Relaxed structures from a DFT study of an S vacancy near the interface of amorphous HfO2 on monolayer MoS2

They can include metastable forms and reference structures, such as a clean host or a free molecule. Learned potentials proposed many of the starting structures, and made any amorphous part.

A reaction's end (H9Hf46Mo16O96S31, charge +1), relaxed in r2SCAN+rVV10:
198
Lattice="12.6898 0 0 0 10.9897 0 0 0 19.6023" pbc="T T T"
S 4.38 1.477 1.406
S 2.8 9.743 1.439
S 1.213 1.445 1.466
S 7.542 1.453 1.462
S 10.733 1.474 1.533
S 2.813 4.22 1.47
S 5.948 4.211 1.453
S 9.154 4.2 1.509
S 12.316 4.209 1.489
S 1.222 6.97 1.475
S 4.372 6.982 1.494
S 7.55 6.97 1.479
S 10.733 6.951 1.474
S 9.144 9.745 1.505
S 12.326 9.724 1.468
S 5.979 9.752 1.481
Mo 2.851 0.58 2.974
Mo 5.914 0.593 2.992
Mo 1.238 3.293 3.026
Mo 4.385 3.251 2.979
Mo 7.526 3.288 3.021
Mo 2.81 6.05 3.042
Mo 5.959 6.046 3.029
Mo 9.131 6.05 3.038
Mo 12.332 6.05 3.037
Mo 1.231 8.808 3.021
Mo 4.386 8.836 3.022
Mo 7.539 8.805 3.035
Mo 10.747 8.79 3.02
Mo 12.322 0.535 3.061
Mo 9.12 0.565 3.064
Mo 10.74 3.305 3.08
S 1.28 1.458 4.543
S 7.457 1.484 4.593
S 10.713 1.459 4.634
S 2.85 4.162 4.576
S 5.928 4.164 4.564
S 9.111 4.219 4.601
S 12.351 4.227 4.603
S 1.238 6.973 4.595
S 4.392 6.991 4.585
S 7.537 6.97 4.589
S 10.724 6.958 4.576
S 9.14 9.682 4.56
S 12.337 9.678 4.576
S 2.84 9.782 4.57
S 5.929 9.783 4.586
H 2.281 1.989 6.292
H 9.014 10.111 6.681
H 11.284 7.447 6.934
H 9.047 3.403 7.148
O 2.556 2.115 7.215
O 12.156 7.52 7.345
O 11.936 10.675 7.256
O 12.131 2.546 7.369
H 6.314 5.411 7.415
O 9.186 10.776 7.359
Hf 10.743 1.197 7.537
O 6.727 6.282 7.547
O 1.593 4.729 7.635
O 3.649 6.599 7.628
O 5.338 3.851 7.787
O 8.991 2.8 7.911
O 4.318 9.795 7.858
O 1.935 9.793 7.975
O 5.173 1.075 8.274
Hf 3.613 4.713 8.271
O 11.056 4.967 8.345
Hf 3.142 0.478 8.397
Hf 12.67 9.293 8.399
Hf 0.988 2.907 8.51
O 7.592 8.962 8.475
Hf 0.109 5.852 8.552
Hf 3.273 8.201 8.641
Hf 6.619 2.58 8.661
Hf 6.012 10.189 8.865
O 1.309 7.524 9.045
O 7.517 0.66 9.243
O 1.126 1.087 9.289
Hf 7.233 7.021 9.253
O 10.501 0.711 9.435
O 9.146 6.411 9.416
O 10.739 8.838 9.4
Hf 9.133 10.048 9.403
O 7.505 4.379 9.55
O 2.977 3.139 9.555
Hf 9.638 4.382 9.615
O 5.321 8.061 9.568
O 0.598 4.284 9.936
O 3.73 5.5 10.155
O 3.217 0.136 10.345
O 12.22 6.545 10.441
O 0.46 9.703 10.35
O 5.976 2.521 10.522
O 11.169 3.177 10.584
O 3.08 8.252 10.761
O 8.473 8.524 10.844
O 5.822 10.55 10.795
Hf 10.24 7.34 10.94
O 8.595 2.639 11.006
O 6.531 6.201 11.083
Hf 1.191 0.485 11.212
Hf 0.896 7.937 11.178
Hf 10.345 1.553 11.324
Hf 4.647 6.936 11.296
O 8.911 10.918 11.31
Hf 7.14 1.049 11.432
O 10.28 5.327 11.381
Hf 2.983 3.956 11.459
Hf 6.882 4.145 11.558
Hf 12.216 4.68 11.687
Hf 4.086 10.15 11.899
O 1.552 5.384 11.976
O 1.826 2.271 12.082
O 11.668 8.257 12.127
O 12.083 0.735 12.199
O 4.919 4.234 12.276
O 5.284 8.563 12.481
O 2.099 10.203 12.482
Hf 8.292 9.276 12.763
O 6.896 2.418 13.039
O 8.24 4.659 13.03
O 9.316 7.375 12.985
O 1.53 7.853 13.033
O 4.57 0.604 13.066
O 3.789 6.531 13.13
O 7.171 10.862 13.181
O 9.847 1.674 13.301
O 12.338 3.538 13.373
O 9.987 9.811 13.526
O 12.215 6.11 13.612
O 2.837 3.984 13.678
Hf 1.842 6.047 13.988
Hf 11.216 0.334 14.146
Hf 1.366 2.565 14.145
Hf 11.095 7.92 14.063
O 6.067 5.926 14.18
Hf 8.58 3.002 14.288
Hf 5.07 7.715 14.336
Hf 8.1 6.267 14.392
O 7.228 8.296 14.391
Hf 1.639 9.422 14.388
Hf 5.948 0.868 14.462
Hf 4.693 4.436 14.452
O 12.291 9.564 14.554
O 1.747 0.513 14.658
O 3.606 9.084 14.813
O 4.837 2.478 15.143
O 10.039 6.146 15.128
Hf 11.609 4.757 15.17
O 0.984 4.541 15.31
O 12.489 1.735 15.352
O 1.42 7.506 15.374
O 7.573 1.769 15.54
O 10.231 3.25 15.468
O 7.853 4.51 15.511
O 3.49 5.806 15.463
O 5.754 10.279 15.665
O 10.226 0.516 15.818
O 9.967 8.692 15.877
O 2.308 2.568 16.103
O 12.035 6.546 16.376
O 5.288 7.775 16.357
O 7.897 6.913 16.473
O 5.335 4.488 16.599
Hf 7.133 8.876 16.581
O 1.684 9.651 16.632
Hf 1.319 0.696 16.713
Hf 3.943 9.492 16.834
Hf 11.27 2.073 17.041
Hf 4.276 2.429 17.103
Hf 10.219 7.09 17.103
O 11.881 4.078 17.156
Hf 0.87 7.71 17.242
O 8.125 10.508 17.166
O 3.382 0.504 17.294
Hf 1.273 3.966 17.284
Hf 7.242 5.055 17.328
O 12.118 0.101 17.415
Hf 3.852 5.973 17.441
Hf 10.305 10.163 17.36
Hf 7.793 1.535 17.511
O 1.671 5.905 17.841
O 3.111 7.898 17.792
O 5.845 1.535 17.915
O 11.657 8.436 17.932
O 0.588 2.198 18.007
O 3.297 3.979 18.043
O 7.858 3.419 18.149
O 5.699 9.415 18.128
O 9.791 1.259 18.197
O 9.218 5.635 18.217
O 9.007 8.486 18.253
O 5.714 6.098 18.507
H 5.891 10.29 18.499
H 9.596 4.845 18.619
H 5.879 6.928 18.972
H 8.878 8.295 19.188

A reaction's end (H9Hf46Mo16O96S31, charge +1), relaxed in r2SCAN+rVV10:
198
Lattice="12.6898 0 0 0 10.9897 0 0 0 19.6023" pbc="T T T"
S 1.538 1.547 1.478
S 7.827 1.546 1.474
S 4.681 1.575 1.453
S 11.043 1.559 1.506
S 3.135 4.317 1.516
S 6.243 4.307 1.497
S 9.452 4.279 1.51
S 12.637 4.292 1.495
S 11.033 7.032 1.465
S 1.541 7.054 1.499
S 7.832 7.054 1.504
S 3.114 9.84 1.475
S 6.279 9.847 1.506
S 9.447 9.825 1.488
S 12.648 9.808 1.468
S 4.675 7.084 1.554
Mo 3.144 0.681 3.013
Mo 6.223 0.688 3.025
Mo 9.432 0.652 3.045
Mo 4.693 3.341 3.03
Mo 7.834 3.376 3.04
Mo 9.434 6.133 3.035
Mo 12.633 6.136 3.037
Mo 1.538 8.894 3.04
Mo 11.05 8.879 3.006
Mo 12.635 0.635 3.051
Mo 1.547 3.379 3.053
Mo 11.047 3.381 3.071
Mo 3.111 6.14 3.089
Mo 6.263 6.139 3.076
Mo 4.694 8.935 3.064
Mo 7.852 8.898 3.051
S 11.021 1.536 4.616
S 1.576 1.555 4.588
S 7.79 1.569 4.605
S 3.148 4.243 4.627
S 6.249 4.249 4.607
S 9.433 4.3 4.604
S 12.641 4.315 4.605
S 1.517 7.062 4.621
S 4.696 7.087 4.631
S 7.861 7.062 4.611
S 11.022 7.051 4.557
S 9.464 9.786 4.564
S 12.633 9.776 4.569
S 3.135 9.878 4.595
S 6.249 9.878 4.618
H 9.367 10.349 6.687
H 11.109 7.003 7.122
H 1.936 10.12 7.073
O 12.224 2.615 7.182
H 9.249 3.28 7.224
H 6.371 5.345 7.316
O 12.044 10.558 7.303
O 12.013 7.211 7.388
O 2.436 1.532 7.48
O 6.677 6.238 7.523
O 1.714 9.258 7.451
O 9.399 10.914 7.471
O 3.713 6.668 7.61
O 1.711 4.655 7.679
O 5.62 1.04 7.869
Hf 11.119 1.146 7.896
O 5.301 3.71 7.872
O 9.062 2.801 8.05
O 4.058 10.073 8.213
Hf 1.094 2.739 8.341
Hf 3.675 4.827 8.271
O 7.596 8.885 8.412
Hf 12.482 9.006 8.356
O 11.066 4.851 8.453
Hf 6.847 2.576 8.609
Hf 0.149 5.676 8.646
Hf 3.179 8.264 8.594
Hf 6.004 10.104 8.73
Hf 3.811 1.237 8.768
O 1.269 7.43 9.059
Hf 7.189 6.953 9.245
O 7.519 0.525 9.304
O 0.177 1.319 9.406
O 9.117 6.384 9.415
O 10.655 8.727 9.367
Hf 9.069 10.017 9.43
O 7.439 4.428 9.547
O 5.299 8.055 9.49
O 3.077 3.041 9.553
O 10.433 0.558 9.667
Hf 9.588 4.367 9.669
O 0.682 4.144 9.994
O 3.593 5.513 10.164
O 0.423 9.67 10.177
O 2.87 0.363 10.334
O 5.869 2.43 10.341
O 12.173 6.496 10.464
O 5.495 10.691 10.577
O 11.039 3.161 10.666
O 3.001 8.33 10.691
O 8.383 8.476 10.842
O 8.428 2.581 10.922
Hf 10.173 7.303 10.965
Hf 0.911 0.526 11.11
O 6.394 6.172 11.073
Hf 0.81 7.957 11.186
Hf 4.55 6.994 11.258
Hf 6.99 0.964 11.383
Hf 10.2 1.542 11.404
O 10.212 5.32 11.437
O 8.769 10.861 11.388
Hf 2.785 3.958 11.465
Hf 6.719 4.085 11.524
Hf 12.144 4.634 11.696
Hf 3.823 10.21 11.78
O 1.43 5.413 11.995
O 1.635 2.28 12.056
O 11.596 8.271 12.122
O 4.778 4.134 12.238
O 11.924 0.712 12.288
O 5.083 8.64 12.42
O 1.846 10.177 12.4
Hf 8.199 9.253 12.761
O 4.359 0.58 13.027
O 6.76 2.347 12.964
O 8.064 4.616 12.985
O 9.223 7.351 12.984
O 1.474 7.836 13.019
O 3.708 6.505 13.082
O 6.923 10.759 13.091
O 9.673 1.626 13.352
O 12.191 3.527 13.396
O 2.691 3.97 13.647
O 12.105 6.105 13.623
O 9.872 9.775 13.565
Hf 1.716 6.038 14.001
Hf 1.222 2.538 14.138
Hf 10.981 7.891 14.096
Hf 11.083 0.298 14.203
O 5.928 5.934 14.157
Hf 8.421 2.974 14.287
Hf 4.952 7.754 14.284
Hf 5.771 0.827 14.401
Hf 4.561 4.437 14.416
Hf 7.961 6.245 14.363
O 7.098 8.271 14.353
Hf 1.51 9.421 14.36
O 1.61 0.498 14.642
O 12.166 9.536 14.589
O 3.459 9.072 14.807
O 4.696 2.462 15.092
O 9.895 6.118 15.122
Hf 11.468 4.735 15.17
O 0.847 4.523 15.31
O 12.348 1.715 15.363
O 3.341 5.782 15.435
O 1.279 7.508 15.36
O 7.404 1.719 15.488
O 10.072 3.234 15.467
O 7.692 4.493 15.474
O 5.621 10.249 15.63
O 10.064 0.51 15.855
O 9.83 8.674 15.89
O 2.164 2.549 16.088
O 11.888 6.559 16.341
O 5.146 7.759 16.314
O 7.756 6.89 16.444
O 5.191 4.468 16.556
Hf 6.988 8.848 16.581
O 1.554 9.64 16.632
Hf 1.184 0.68 16.712
Hf 3.803 9.472 16.825
Hf 11.124 2.054 17.062
Hf 4.145 2.422 17.062
Hf 10.073 7.074 17.106
O 11.736 4.068 17.151
Hf 0.729 7.705 17.231
O 7.979 10.478 17.162
O 3.256 0.493 17.267
Hf 1.133 3.947 17.282
Hf 7.104 5.034 17.306
O 11.979 0.078 17.411
Hf 3.708 5.954 17.412
Hf 10.161 10.144 17.401
Hf 7.661 1.505 17.469
O 1.522 5.894 17.814
O 2.977 7.875 17.776
O 5.72 1.541 17.872
O 11.514 8.416 17.94
O 0.445 2.178 18.004
O 3.155 3.964 18.014
O 7.759 3.394 18.083
O 5.557 9.369 18.121
O 9.653 1.223 18.22
O 9.054 5.632 18.217
O 8.852 8.465 18.259
O 5.567 6.044 18.477
H 5.762 10.212 18.553
H 9.423 4.854 18.653
H 5.71 6.812 19.046
H 8.702 8.226 19.181

A reaction's end (H9Hf46Mo16O96S31, charge +1), relaxed in r2SCAN+rVV10:
198
Lattice="12.6898 0 0 0 10.9897 0 0 0 19.6023" pbc="T T T"
S 4.442 1.586 1.428
S 1.286 1.556 1.482
S 7.61 1.558 1.473
S 10.808 1.58 1.548
S 2.884 4.322 1.502
S 6.016 4.309 1.476
S 9.229 4.295 1.527
S 12.391 4.306 1.521
S 10.808 7.044 1.489
S 1.293 7.066 1.503
S 4.436 7.084 1.517
S 7.618 7.061 1.485
S 9.223 9.849 1.501
S 12.405 9.825 1.484
S 2.865 9.851 1.462
S 6.045 9.859 1.484
Mo 2.909 0.694 2.999
Mo 5.984 0.702 3.002
Mo 4.457 3.353 3.008
Mo 7.598 3.39 3.039
Mo 6.031 6.149 3.046
Mo 9.202 6.149 3.05
Mo 1.3 8.907 3.045
Mo 4.457 8.942 3.033
Mo 7.615 8.905 3.029
Mo 10.818 8.89 3.026
Mo 12.402 0.642 3.073
Mo 9.192 0.665 3.071
Mo 1.311 3.386 3.061
Mo 10.81 3.403 3.105
Mo 2.879 6.149 3.071
Mo 12.402 6.149 3.064
S 1.348 1.56 4.584
S 7.53 1.583 4.606
S 2.925 4.254 4.612
S 6.005 4.27 4.584
S 9.181 4.321 4.62
S 12.42 4.323 4.635
S 1.307 7.073 4.623
S 4.467 7.096 4.603
S 7.609 7.077 4.598
S 10.789 7.065 4.589
S 9.21 9.781 4.556
S 12.403 9.782 4.592
S 2.908 9.894 4.585
S 6.016 9.887 4.58
S 10.787 1.55 4.659
H 4.753 9.087 6.609
H 8.959 10.123 6.692
H 11.308 7.27 6.995
O 2.491 1.876 7.134
H 9.091 3.337 7.143
H 6.373 5.374 7.417
O 12.186 7.365 7.389
O 12.033 10.639 7.381
O 9.239 10.735 7.382
O 4.509 9.457 7.467
Hf 10.801 1.156 7.586
O 12.201 2.484 7.583
O 1.662 4.623 7.647
O 6.696 6.278 7.57
O 3.666 6.633 7.59
O 5.364 3.809 7.726
O 9.039 2.753 7.919
O 1.98 9.577 7.87
Hf 3.137 0.297 8.06
O 5.166 0.956 8.099
Hf 3.675 4.752 8.206
Hf 1.256 2.721 8.438
O 11.069 4.89 8.36
Hf 12.682 9.147 8.424
O 7.509 8.985 8.475
Hf 6.586 2.526 8.648
Hf 0.147 5.69 8.571
Hf 3.283 8.122 8.782
Hf 5.933 10.208 8.938
O 1.346 7.377 9.098
O 7.46 0.641 9.24
Hf 7.197 7.065 9.26
O 1.602 0.942 9.43
O 9.104 6.354 9.393
O 10.718 8.8 9.377
Hf 9.094 10.026 9.404
O 10.486 0.674 9.468
O 3.12 3.182 9.523
O 7.477 4.274 9.522
Hf 9.606 4.346 9.592
O 5.281 7.955 9.652
O 3.865 10.305 9.744
O 0.76 4.145 10.045
O 3.616 5.582 10.072
O 0.518 9.596 10.349
O 12.159 6.444 10.393
O 5.916 2.462 10.509
O 11.142 3.151 10.586
O 8.464 8.49 10.806
Hf 10.2 7.299 10.914
O 3.061 8.081 10.928
O 6.13 10.316 10.924
O 8.542 2.614 11.046
O 6.587 6.16 11.076
Hf 0.897 7.754 11.202
Hf 1.07 0.408 11.293
Hf 10.271 1.546 11.333
Hf 2.75 4.004 11.321
O 8.873 10.905 11.307
O 10.224 5.285 11.388
Hf 4.651 6.705 11.405
Hf 7.086 1.04 11.495
Hf 6.836 4.119 11.529
Hf 12.152 4.642 11.665
Hf 4.205 9.938 11.717
O 1.46 5.57 11.948
O 1.75 2.244 12.045
O 4.819 4.457 12.138
O 11.642 8.184 12.093
O 12 0.684 12.202
O 2.256 10.3 12.384
O 5.321 8.442 12.483
Hf 8.219 9.28 12.728
O 4.743 0.512 12.811
O 6.786 2.479 13.044
O 8.175 4.661 13.027
O 9.258 7.376 12.967
O 1.474 7.934 13.066
O 9.805 1.689 13.313
O 3.728 6.545 13.271
O 7.292 10.945 13.308
O 12.298 3.549 13.361
O 9.941 9.786 13.493
O 2.74 4.024 13.578
O 12.178 6.128 13.653
Hf 1.756 6.083 14.018
Hf 11.042 7.938 14.035
Hf 1.317 2.586 14.124
Hf 11.127 0.32 14.17
O 6.011 5.94 14.194
Hf 8.511 3.011 14.285
Hf 5.86 0.865 14.418
Hf 4.588 4.484 14.406
Hf 8.057 6.275 14.383
Hf 5.053 7.755 14.381
O 7.198 8.31 14.407
Hf 1.625 9.464 14.376
O 12.262 9.582 14.514
O 1.718 0.539 14.608
O 3.561 9.089 14.833
O 4.724 2.486 15.053
O 9.999 6.187 15.128
Hf 11.548 4.775 15.191
O 12.437 1.724 15.334
O 0.918 4.544 15.306
O 1.367 7.535 15.396
O 7.474 1.796 15.527
O 10.176 3.26 15.464
O 7.835 4.532 15.511
O 3.361 5.711 15.525
O 5.69 10.259 15.627
O 10.144 0.529 15.829
O 9.943 8.724 15.887
O 2.252 2.589 16.078
O 11.991 6.528 16.433
O 5.234 7.766 16.398
O 7.849 6.933 16.478
O 5.288 4.469 16.569
Hf 7.084 8.893 16.593
O 1.634 9.677 16.615
Hf 1.268 0.717 16.691
Hf 3.884 9.506 16.851
Hf 11.216 2.079 17.035
Hf 4.234 2.463 17.054
Hf 10.172 7.116 17.108
O 11.831 4.071 17.161
O 8.067 10.522 17.176
O 3.335 0.525 17.258
Hf 1.225 3.977 17.28
Hf 7.195 5.062 17.32
Hf 0.819 7.721 17.264
O 12.066 0.113 17.395
Hf 10.252 10.179 17.386
Hf 7.738 1.553 17.488
Hf 3.789 5.968 17.462
O 3.043 7.908 17.801
O 5.789 1.55 17.878
O 1.619 5.908 17.872
O 11.612 8.46 17.947
O 0.549 2.2 17.993
O 3.247 3.97 18.046
O 7.811 3.431 18.144
O 5.638 9.463 18.125
O 9.743 1.273 18.199
O 9.169 5.651 18.21
O 8.959 8.506 18.269
O 5.659 6.06 18.516
H 5.826 10.348 18.477
H 9.549 4.869 18.626
H 5.826 6.86 19.029
H 8.824 8.29 19.197

A reaction's end (H9Hf46Mo16O96S31, charge +1), relaxed in r2SCAN+rVV10:
198
Lattice="12.6898 0 0 0 10.9897 0 0 0 19.6023" pbc="T T T"
S 1.37 1.352 1.519
S 4.51 1.384 1.479
S 7.674 1.356 1.494
S 10.886 1.369 1.547
S 2.962 4.128 1.546
S 6.074 4.129 1.503
S 9.294 4.104 1.52
S 12.485 4.109 1.53
S 1.38 6.871 1.539
S 7.68 6.876 1.516
S 10.887 6.854 1.499
S 9.293 9.638 1.535
S 12.489 9.622 1.511
S 2.945 9.651 1.516
S 6.115 9.652 1.533
S 4.506 6.894 1.569
Mo 7.669 3.194 3.047
Mo 12.476 0.444 3.099
Mo 2.965 0.481 3.068
Mo 6.075 0.491 3.058
Mo 9.267 0.468 3.083
Mo 1.389 3.184 3.095
Mo 4.531 3.177 3.065
Mo 10.884 3.206 3.092
Mo 12.476 5.95 3.078
Mo 2.952 5.952 3.123
Mo 6.106 5.957 3.089
Mo 9.278 5.955 3.055
Mo 1.376 8.708 3.088
Mo 4.532 8.746 3.095
Mo 7.687 8.71 3.08
Mo 10.897 8.691 3.053
H 4.54 1.375 4.05
S 1.394 1.358 4.638
S 7.64 1.391 4.625
S 10.854 1.371 4.643
S 6.098 4.088 4.619
S 9.263 4.123 4.616
S 12.478 4.124 4.641
S 7.702 6.873 4.629
S 10.862 6.856 4.604
S 9.301 9.591 4.593
S 12.472 9.589 4.626
S 2.965 9.667 4.645
S 6.101 9.675 4.646
S 2.984 4.074 4.66
S 1.362 6.871 4.66
S 4.545 6.898 4.661
H 9.053 10.111 6.698
H 11.161 7.432 7.093
O 2.465 2.023 7.184
H 9.033 3.416 7.158
O 11.867 10.659 7.245
O 12.059 2.574 7.298
O 9.123 10.822 7.345
H 6.282 5.434 7.43
O 12.084 7.515 7.365
O 6.697 6.311 7.525
Hf 10.714 1.204 7.57
O 1.58 4.767 7.581
O 3.621 6.634 7.594
O 5.311 3.887 7.758
O 4.288 9.799 7.798
O 8.948 2.807 7.911
O 1.882 9.782 7.934
O 5.15 1.095 8.231
Hf 3.077 0.517 8.304
Hf 1.029 2.856 8.32
Hf 3.581 4.743 8.257
O 10.996 4.987 8.326
Hf 12.635 9.291 8.398
O 7.548 8.985 8.461
Hf 6.568 2.594 8.649
Hf 0.083 5.82 8.554
Hf 3.235 8.225 8.621
Hf 5.958 10.216 8.836
O 1.275 7.517 9.034
O 7.479 0.684 9.238
Hf 7.186 7.05 9.247
O 1.017 1.114 9.276
O 9.095 6.437 9.411
O 10.681 8.851 9.394
Hf 9.078 10.067 9.406
O 10.469 0.708 9.455
O 2.96 3.199 9.549
O 7.456 4.406 9.539
Hf 9.589 4.405 9.604
O 5.277 8.091 9.557
O 0.572 4.26 9.881
O 3.682 5.561 10.134
O 3.144 0.178 10.304
O 0.422 9.706 10.344
O 12.174 6.549 10.429
O 5.923 2.547 10.508
O 11.106 3.193 10.567
O 3.036 8.291 10.751
O 8.421 8.546 10.838
O 5.768 10.581 10.768
Hf 10.195 7.357 10.932
O 8.539 2.661 11.005
O 6.483 6.232 11.077
Hf 1.141 0.524 11.177
Hf 0.861 7.935 11.165
Hf 10.293 1.577 11.326
Hf 4.599 6.973 11.292
O 8.856 10.94 11.31
Hf 7.082 1.073 11.42
Hf 2.918 3.997 11.421
O 10.24 5.343 11.371
Hf 6.827 4.171 11.542
Hf 12.185 4.676 11.624
Hf 4.016 10.194 11.847
O 1.498 5.44 11.944
O 1.77 2.309 12.071
O 11.625 8.269 12.117
O 12.032 0.765 12.2
O 4.862 4.274 12.258
O 5.221 8.608 12.473
O 2.052 10.253 12.477
Hf 8.249 9.309 12.755
O 4.522 0.634 13.038
O 6.839 2.448 13.03
O 8.18 4.692 13.024
O 9.268 7.404 12.979
O 1.493 7.894 13.023
O 3.745 6.563 13.136
O 7.12 10.89 13.174
O 9.796 1.702 13.303
O 12.296 3.583 13.355
O 9.945 9.841 13.519
O 12.185 6.157 13.631
O 2.772 4.031 13.661
Hf 1.779 6.08 13.975
Hf 11.172 0.363 14.14
Hf 1.316 2.602 14.127
Hf 11.053 7.949 14.05
O 6.014 5.968 14.188
Hf 8.527 3.033 14.273
Hf 5.022 7.766 14.325
Hf 5.885 0.902 14.437
Hf 4.631 4.48 14.426
Hf 8.049 6.3 14.383
O 7.181 8.334 14.387
Hf 1.597 9.463 14.372
O 12.246 9.593 14.555
O 1.702 0.55 14.659
O 3.553 9.117 14.826
O 4.783 2.521 15.126
O 9.99 6.183 15.123
Hf 11.561 4.791 15.156
O 12.441 1.771 15.347
O 0.93 4.572 15.308
O 1.375 7.542 15.369
O 7.516 1.804 15.527
O 10.178 3.284 15.459
O 7.809 4.543 15.508
O 3.426 5.825 15.467
O 5.706 10.318 15.662
O 10.176 0.551 15.816
O 9.908 8.732 15.878
O 2.262 2.607 16.099
O 11.984 6.578 16.38
O 5.242 7.814 16.358
O 7.845 6.949 16.47
O 5.283 4.519 16.603
Hf 7.083 8.916 16.571
O 1.637 9.688 16.637
Hf 1.273 0.732 16.708
Hf 3.891 9.527 16.836
Hf 11.219 2.108 17.033
Hf 4.229 2.475 17.088
Hf 10.164 7.124 17.093
O 11.829 4.109 17.152
Hf 0.819 7.745 17.229
O 8.072 10.547 17.18
O 3.337 0.543 17.297
Hf 1.221 4 17.276
Hf 7.189 5.089 17.318
O 12.067 0.139 17.416
Hf 3.799 6.003 17.431
Hf 10.255 10.197 17.353
Hf 7.745 1.577 17.491
O 1.619 5.94 17.843
O 3.067 7.931 17.804
O 5.798 1.58 17.919
O 11.602 8.473 17.933
O 0.544 2.233 18.013
O 3.245 4.012 18.052
O 5.649 9.46 18.139
O 9.739 1.309 18.201
O 7.804 3.459 18.158
O 9.17 5.675 18.229
O 8.949 8.517 18.254
O 5.666 6.138 18.519
H 5.846 10.35 18.474
H 9.552 4.865 18.586
H 5.826 7.01 18.901
H 8.823 8.308 19.184
